Relaxed surfaces of InHf3N2 (P63/mmc)

Miller indices refer to the conventional cell with roughly a = 3.2 Å, c = 20.2 Å. A slab's termination, or an adsorbate's site, needn't be the most stable one. Unless it was free, the lattice is the bulk crystal's, which may come from another functional.

A (0001) slab with In beyond the crystal's formula (Hf6In3N4), relaxed in r2SCAN:
13
Lattice="3.2006 0 0 -1.6003 2.7718 0 0 0 35.2573" pbc="T T F"
In 0 0 7.467
Hf 1.6 0.924 9.941
N 0 1.848 11.291
Hf 0 0 12.575
N 1.6 0.924 13.845
Hf 0 1.848 15.168
In 0 0 17.629
Hf 0 1.848 20.089
N 1.6 0.924 21.412
Hf 0 0 22.682
N 0 1.848 23.966
Hf 1.6 0.924 25.316
In 0 0 27.79
